Relaxed point defects in Ra2FeNbO6 (Fm-3m)

Each is one defect in a periodic cell, named by the atoms that it adds and removes. Nearby atoms may have rearranged, and its site needn't be the most stable one. Unless it was free, the lattice is the bulk crystal's, which may come from another functional.

One O vacancy (Fe6Nb6O35Ra12, net moment 0.2 μB), relaxed in r2SCAN:
59
Lattice="4.1127 8.2253 -4.1127 -4.1127 -4.1127 -8.2253 4.1127 16.4507 20.5634" pbc="T T T"
O 0.063 4.101 -10.35
O -2.108 0 -8.21
Nb 0.008 4.11 -8.223
O 0.008 4.099 -6.272
Ra 2.051 6.16 -6.187
O -1.995 0.036 -4.067
O 0.016 2.045 -4.082
Fe 0.115 4.118 -4.079
O -0.004 6.187 -4.123
O 1.987 8.211 -4.122
Fe 3.86 8.201 -4.106
Ra 2.038 10.279 -2.059
Ra -2.053 2.029 -2.019
O 0.013 4.117 -1.986
Ra 2.046 6.162 -2.043
O 0.042 2.067 0.015
Nb 0.006 4.094 0.002
O 0.002 6.133 0.018
O 2.109 8.213 -0.031
O 4.113 10.212 -0.033
O 2 12.339 -0.017
Fe 4.117 12.305 -0.01
O 0.008 4.121 2.041
Ra 2.079 6.139 2.024
Ra 2.076 10.297 1.994
O 4.099 12.321 2.08
O -0.074 8.25 2.185
O -0.113 6.332 4.124
Nb 0.269 8.244 4.12
O 2.103 8.234 4.116
O 2.076 12.292 4.099
Nb 4.027 12.322 4.109
O 4.093 14.302 4.098
Fe 4.084 16.457 4.154
O -0.081 8.248 6.071
O 4.093 12.32 6.105
Ra 2.068 10.31 6.234
Ra 2.054 14.4 6.17
O 4.109 16.451 6.184
O 2.117 8.209 8.222
Fe 4.101 12.329 8.194
O 2.018 12.353 8.248
O 4.114 14.444 8.21
Nb 4.139 16.454 8.225
O 4.158 18.506 8.211
O 0 10.361 8.254
O 4.115 16.446 10.207
Ra 2.071 10.255 10.251
Ra 2.073 14.424 10.258
Ra 6.17 18.487 10.3
Fe 4.079 16.479 12.315
O 4.109 18.521 12.31
O 6.115 20.551 12.309
O 4.011 14.3 12.351
Ra 2.063 14.432 14.44
O 4.117 16.466 14.495
O 6.234 20.582 16.442
Nb 4.125 16.466 16.456
O 4.179 16.469 18.575
